Relaxed structures from a DFT study of Ru(C2H5) adsorbed on Ru(10-15)

They can include metastable forms and reference structures, such as a clean host or a free molecule. Learned potentials proposed many of the starting structures, and made any amorphous part.

A slab (C2H5Ru81), relaxed in rev-vdW-DF2 with the first 40 atoms held:
88
Lattice="12.5651 0 0 -1.1695 10.7792 0 0 0 25" pbc="T T F"
Ru 6.883 0.747 6
Ru 6.591 3.442 6
Ru 6.299 6.136 6
Ru 6.006 8.831 6
Ru 0.308 0.034 6.134
Ru 0.016 2.728 6.134
Ru -0.276 5.423 6.134
Ru -0.569 8.118 6.134
Ru 4.544 1.856 6.803
Ru 4.252 4.551 6.803
Ru 3.96 7.246 6.803
Ru 3.667 9.941 6.803
Ru 10.535 1.143 6.937
Ru 10.242 3.838 6.937
Ru 9.95 6.533 6.937
Ru 9.657 9.227 6.937
Ru 2.498 0.271 7.607
Ru 2.205 2.966 7.607
Ru 1.913 5.661 7.607
Ru 1.621 8.355 7.607
Ru 8.196 2.252 7.741
Ru 7.903 4.947 7.741
Ru 7.611 7.642 7.741
Ru 7.318 10.337 7.741
Ru 0.159 1.381 8.411
Ru -0.134 4.075 8.411
Ru -0.426 6.77 8.411
Ru -0.718 9.465 8.411
Ru 6.149 0.667 8.544
Ru 5.857 3.362 8.544
Ru 5.564 6.057 8.544
Ru 5.272 8.752 8.544
Ru 10.385 2.49 9.214
Ru 10.092 5.185 9.214
Ru 9.8 7.88 9.214
Ru 9.508 10.574 9.214
Ru 3.81 1.777 9.348
Ru 3.518 4.471 9.348
Ru 3.225 7.166 9.348
Ru 2.933 9.861 9.348
Ru 8.347 0.905 10.009
Ru 8.046 3.595 10.002
Ru 7.759 6.295 10.012
Ru 7.46 8.995 10.002
Ru 1.768 0.193 10.114
Ru 1.478 2.885 10.113
Ru 1.18 5.581 10.124
Ru 0.887 8.275 10.123
Ru 5.997 2.011 10.803
Ru 5.711 4.712 10.795
Ru 5.418 7.404 10.794
Ru 5.12 10.104 10.802
Ru 11.961 1.298 10.944
Ru 11.681 3.994 10.931
Ru 11.391 6.689 10.936
Ru 11.097 9.383 10.93
Ru 3.925 0.426 11.643
Ru 3.636 3.12 11.644
Ru 3.336 5.818 11.648
Ru 3.048 8.508 11.65
Ru 9.626 2.411 11.735
Ru 8.749 10.488 11.737
Ru 9.347 5.041 11.768
Ru 9.043 7.858 11.769
Ru 1.567 1.532 12.326
Ru 1.312 4.204 12.326
Ru 0.99 6.924 12.331
Ru 0.722 9.645 12.327
Ru 7.551 0.822 12.473
Ru 7.247 3.502 12.477
Ru 6.968 6.211 12.524
Ru 6.661 8.916 12.476
Ru 11.904 2.671 13.089
Ru 11.539 5.354 13.105
Ru 11.251 8.027 13.106
Ru 11.029 10.725 13.088
Ru 5.31 1.939 13.235
Ru 5.022 4.639 13.229
Ru 4.73 7.326 13.229
Ru 4.433 10.025 13.234
Ru 9.377 6.46 13.835
H 7.392 4.473 15.643
C 8.487 6.351 15.673
H 7.592 6.993 15.691
H 9.109 4.287 16.057
C 8.232 4.94 16.179
H 9.303 6.863 16.231
H 7.982 4.956 17.255

A slab (C2H5Ru81), relaxed in rev-vdW-DF2 with the first 40 atoms held:
88
Lattice="12.5651 0 0 -1.1695 10.7792 0 0 0 25" pbc="T T F"
Ru 6.883 0.747 6
Ru 6.591 3.442 6
Ru 6.299 6.136 6
Ru 6.006 8.831 6
Ru 0.308 0.034 6.134
Ru 0.016 2.728 6.134
Ru -0.276 5.423 6.134
Ru -0.569 8.118 6.134
Ru 4.544 1.856 6.803
Ru 4.252 4.551 6.803
Ru 3.96 7.246 6.803
Ru 3.667 9.941 6.803
Ru 10.535 1.143 6.937
Ru 10.242 3.838 6.937
Ru 9.95 6.533 6.937
Ru 9.657 9.227 6.937
Ru 2.498 0.271 7.607
Ru 2.205 2.966 7.607
Ru 1.913 5.661 7.607
Ru 1.621 8.355 7.607
Ru 8.196 2.252 7.741
Ru 7.903 4.947 7.741
Ru 7.611 7.642 7.741
Ru 7.318 10.337 7.741
Ru 0.159 1.381 8.411
Ru -0.134 4.075 8.411
Ru -0.426 6.77 8.411
Ru -0.718 9.465 8.411
Ru 6.149 0.667 8.544
Ru 5.857 3.362 8.544
Ru 5.564 6.057 8.544
Ru 5.272 8.752 8.544
Ru 10.385 2.49 9.214
Ru 10.092 5.185 9.214
Ru 9.8 7.88 9.214
Ru 9.508 10.574 9.214
Ru 3.81 1.777 9.348
Ru 3.518 4.471 9.348
Ru 3.225 7.166 9.348
Ru 2.933 9.861 9.348
Ru 8.337 0.911 10.006
Ru 8.056 3.601 10.009
Ru 7.753 6.288 10.005
Ru 7.456 8.989 10.017
Ru 1.763 0.189 10.124
Ru 1.479 2.886 10.117
Ru 1.187 5.582 10.117
Ru 0.886 8.276 10.126
Ru 6 2.021 10.801
Ru 5.707 4.705 10.803
Ru 5.422 7.405 10.792
Ru 5.126 10.099 10.793
Ru 11.978 1.303 10.942
Ru 11.67 3.993 10.947
Ru 11.394 6.686 10.942
Ru 11.118 9.386 10.929
Ru 3.921 0.427 11.65
Ru 3.635 3.122 11.644
Ru 3.345 5.812 11.642
Ru 3.044 8.511 11.648
Ru 9.627 2.4 11.738
Ru 9.334 5.11 11.736
Ru 9.062 7.725 11.731
Ru 8.754 10.568 11.731
Ru 1.595 1.556 12.329
Ru 1.279 4.229 12.326
Ru 1.015 6.904 12.329
Ru 0.729 9.622 12.324
Ru 7.542 0.827 12.48
Ru 7.26 3.516 12.473
Ru 6.958 6.202 12.482
Ru 6.632 8.9 12.565
Ru 11.912 2.66 13.09
Ru 11.621 5.346 13.09
Ru 11.241 8.047 13.117
Ru 10.948 10.72 13.118
Ru 5.31 1.944 13.233
Ru 5.02 4.629 13.236
Ru 4.726 7.329 13.233
Ru 4.432 10.027 13.236
Ru 8.957 9.151 13.745
C 10.713 9.344 15.035
H 11.492 8.533 15.167
H 11.293 10.308 15.167
H 8.527 9.105 15.682
C 9.605 9.219 16.087
H 9.729 8.322 16.706
H 9.536 10.114 16.718

A slab (C2H5Ru81), relaxed in rev-vdW-DF2 with the first 40 atoms held:
88
Lattice="12.5651 0 0 -1.1695 10.7792 0 0 0 25" pbc="T T F"
Ru 6.883 0.747 6
Ru 6.591 3.442 6
Ru 6.299 6.136 6
Ru 6.006 8.831 6
Ru 0.308 0.034 6.134
Ru 0.016 2.728 6.134
Ru -0.276 5.423 6.134
Ru -0.569 8.118 6.134
Ru 4.544 1.856 6.803
Ru 4.252 4.551 6.803
Ru 3.96 7.246 6.803
Ru 3.667 9.941 6.803
Ru 10.535 1.143 6.937
Ru 10.242 3.838 6.937
Ru 9.95 6.533 6.937
Ru 9.657 9.227 6.937
Ru 2.498 0.271 7.607
Ru 2.205 2.966 7.607
Ru 1.913 5.661 7.607
Ru 1.621 8.355 7.607
Ru 8.196 2.252 7.741
Ru 7.903 4.947 7.741
Ru 7.611 7.642 7.741
Ru 7.318 10.337 7.741
Ru 0.159 1.381 8.411
Ru -0.134 4.075 8.411
Ru -0.426 6.77 8.411
Ru -0.718 9.465 8.411
Ru 6.149 0.667 8.544
Ru 5.857 3.362 8.544
Ru 5.564 6.057 8.544
Ru 5.272 8.752 8.544
Ru 10.385 2.49 9.214
Ru 10.092 5.185 9.214
Ru 9.8 7.88 9.214
Ru 9.508 10.574 9.214
Ru 3.81 1.777 9.348
Ru 3.518 4.471 9.348
Ru 3.225 7.166 9.348
Ru 2.933 9.861 9.348
Ru 8.343 0.899 10.007
Ru 8.042 3.604 10.014
Ru 7.751 6.301 10.006
Ru 7.473 8.992 10.01
Ru 1.771 0.192 10.116
Ru 1.472 2.887 10.123
Ru 1.182 5.578 10.126
Ru 0.893 8.278 10.112
Ru 6.004 2.015 10.79
Ru 5.713 4.709 10.797
Ru 5.414 7.411 10.801
Ru 5.121 10.094 10.803
Ru 11.982 1.299 10.938
Ru 11.701 3.997 10.93
Ru 11.392 6.687 10.944
Ru 11.085 9.381 10.945
Ru 3.929 0.421 11.643
Ru 3.629 3.122 11.65
Ru 3.338 5.815 11.649
Ru 3.052 8.51 11.644
Ru 9.635 2.354 11.731
Ru 9.338 5.168 11.749
Ru 9.041 7.79 11.74
Ru 8.75 10.502 11.737
Ru 1.604 1.513 12.328
Ru 1.297 4.23 12.331
Ru 1.015 6.947 12.329
Ru 0.697 9.619 12.325
Ru 7.541 0.808 12.477
Ru 6.956 6.217 12.481
Ru 6.676 8.906 12.474
Ru 7.225 3.511 12.551
Ru 11.822 2.65 13.124
Ru 11.547 5.346 13.088
Ru 11.326 8.04 13.087
Ru 11.039 10.736 13.087
Ru 5.315 1.938 13.231
Ru 5.018 4.636 13.238
Ru 4.727 7.331 13.234
Ru 4.437 10.02 13.237
Ru 9.564 3.74 13.785
H 11.956 2.632 15.126
C 11.053 3.33 15.25
H 8.892 2.729 15.376
H 11.444 4.209 15.782
C 9.899 2.629 15.94
H 10.028 1.54 16.001
H 9.669 3.053 16.927

A slab (C2H5Ru81), relaxed in rev-vdW-DF2 with the first 40 atoms held:
88
Lattice="12.5651 0 0 -1.1695 10.7792 0 0 0 25" pbc="T T F"
Ru 6.883 0.747 6
Ru 6.591 3.442 6
Ru 6.299 6.136 6
Ru 6.006 8.831 6
Ru 0.308 0.034 6.134
Ru 0.016 2.728 6.134
Ru -0.276 5.423 6.134
Ru -0.569 8.118 6.134
Ru 4.544 1.856 6.803
Ru 4.252 4.551 6.803
Ru 3.96 7.246 6.803
Ru 3.667 9.941 6.803
Ru 10.535 1.143 6.937
Ru 10.242 3.838 6.937
Ru 9.95 6.533 6.937
Ru 9.657 9.227 6.937
Ru 2.498 0.271 7.607
Ru 2.205 2.966 7.607
Ru 1.913 5.661 7.607
Ru 1.621 8.355 7.607
Ru 8.196 2.252 7.741
Ru 7.903 4.947 7.741
Ru 7.611 7.642 7.741
Ru 7.318 10.337 7.741
Ru 0.159 1.381 8.411
Ru -0.134 4.075 8.411
Ru -0.426 6.77 8.411
Ru -0.718 9.465 8.411
Ru 6.149 0.667 8.544
Ru 5.857 3.362 8.544
Ru 5.564 6.057 8.544
Ru 5.272 8.752 8.544
Ru 10.385 2.49 9.214
Ru 10.092 5.185 9.214
Ru 9.8 7.88 9.214
Ru 9.508 10.574 9.214
Ru 3.81 1.777 9.348
Ru 3.518 4.471 9.348
Ru 3.225 7.166 9.348
Ru 2.933 9.861 9.348
Ru 8.347 0.905 10.009
Ru 8.046 3.595 10.002
Ru 7.759 6.296 10.012
Ru 7.46 8.995 10.002
Ru 1.768 0.193 10.114
Ru 1.478 2.885 10.113
Ru 1.18 5.581 10.124
Ru 0.887 8.275 10.123
Ru 5.997 2.011 10.803
Ru 5.711 4.712 10.795
Ru 5.418 7.404 10.794
Ru 5.12 10.104 10.802
Ru 11.961 1.298 10.944
Ru 11.681 3.994 10.93
Ru 11.392 6.69 10.935
Ru 11.097 9.383 10.93
Ru 3.925 0.426 11.643
Ru 3.636 3.12 11.644
Ru 3.336 5.818 11.647
Ru 3.048 8.508 11.65
Ru 9.626 2.411 11.735
Ru 8.749 10.488 11.737
Ru 9.347 5.041 11.768
Ru 9.042 7.858 11.77
Ru 1.567 1.532 12.326
Ru 1.312 4.204 12.326
Ru 0.99 6.924 12.331
Ru 0.722 9.645 12.327
Ru 7.551 0.822 12.473
Ru 7.247 3.502 12.477
Ru 6.968 6.21 12.524
Ru 6.661 8.915 12.476
Ru 11.904 2.671 13.089
Ru 11.54 5.354 13.104
Ru 11.251 8.027 13.107
Ru 11.029 10.725 13.088
Ru 5.31 1.939 13.235
Ru 5.022 4.639 13.229
Ru 4.73 7.326 13.229
Ru 4.433 10.025 13.234
Ru 9.38 6.458 13.835
H 7.538 4.375 15.642
C 8.493 6.33 15.674
H 7.555 6.907 15.682
H 9.259 4.32 16.081
C 8.334 4.907 16.185
H 9.267 6.902 16.232
H 8.068 4.91 17.258

A slab (C2H5Ru81), relaxed in rev-vdW-DF2 with the first 40 atoms held:
88
Lattice="12.5651 0 0 -1.1695 10.7792 0 0 0 25" pbc="T T F"
Ru 6.883 0.747 6
Ru 6.591 3.442 6
Ru 6.299 6.136 6
Ru 6.006 8.831 6
Ru 0.308 0.034 6.134
Ru 0.016 2.728 6.134
Ru -0.276 5.423 6.134
Ru -0.569 8.118 6.134
Ru 4.544 1.856 6.803
Ru 4.252 4.551 6.803
Ru 3.96 7.246 6.803
Ru 3.667 9.941 6.803
Ru 10.535 1.143 6.937
Ru 10.242 3.838 6.937
Ru 9.95 6.533 6.937
Ru 9.657 9.227 6.937
Ru 2.498 0.271 7.607
Ru 2.205 2.966 7.607
Ru 1.913 5.661 7.607
Ru 1.621 8.355 7.607
Ru 8.196 2.252 7.741
Ru 7.903 4.947 7.741
Ru 7.611 7.642 7.741
Ru 7.318 10.337 7.741
Ru 0.159 1.381 8.411
Ru -0.134 4.075 8.411
Ru -0.426 6.77 8.411
Ru -0.718 9.465 8.411
Ru 6.149 0.667 8.544
Ru 5.857 3.362 8.544
Ru 5.564 6.057 8.544
Ru 5.272 8.752 8.544
Ru 10.385 2.49 9.214
Ru 10.092 5.185 9.214
Ru 9.8 7.88 9.214
Ru 9.508 10.574 9.214
Ru 3.81 1.777 9.348
Ru 3.518 4.471 9.348
Ru 3.225 7.166 9.348
Ru 2.933 9.861 9.348
Ru 8.332 0.907 10.011
Ru 8.049 3.607 10.012
Ru 7.766 6.296 10.01
Ru 7.463 8.982 10.007
Ru 1.764 0.194 10.128
Ru 1.472 2.883 10.127
Ru 1.185 5.582 10.114
Ru 0.895 8.276 10.116
Ru 6.003 2.013 10.794
Ru 5.705 4.716 10.8
Ru 5.414 7.399 10.803
Ru 5.128 10.101 10.792
Ru 11.995 1.298 10.93
Ru 11.687 3.993 10.947
Ru 11.378 6.687 10.947
Ru 11.104 9.383 10.941
Ru 3.629 3.12 11.65
Ru 3.342 5.817 11.645
Ru 3.053 8.507 11.643
Ru 3.921 0.428 11.65
Ru 9.616 2.476 11.741
Ru 9.333 5.096 11.74
Ru 9.044 7.807 11.735
Ru 8.757 10.431 11.724
Ru 1.596 1.534 12.329
Ru 1.309 4.254 12.329
Ru 0.989 6.924 12.324
Ru 0.729 9.597 12.327
Ru 7.247 3.523 12.481
Ru 6.966 6.211 12.474
Ru 6.663 8.895 12.482
Ru 7.524 0.82 12.55
Ru 11.826 2.651 13.103
Ru 11.619 5.361 13.087
Ru 11.333 8.043 13.089
Ru 10.92 10.728 13.129
Ru 5.311 1.942 13.238
Ru 5.017 4.639 13.234
Ru 4.728 7.325 13.237
Ru 4.437 10.024 13.234
Ru 9.85 1.032 13.761
H 12.307 0.121 15.07
H -0.139 2.785 15.092
C 11.381 0.801 15.227
C 11.89 2.11 15.826
H 10.791 0.21 15.957
H 11.071 2.701 16.259
H 0.094 1.951 16.602
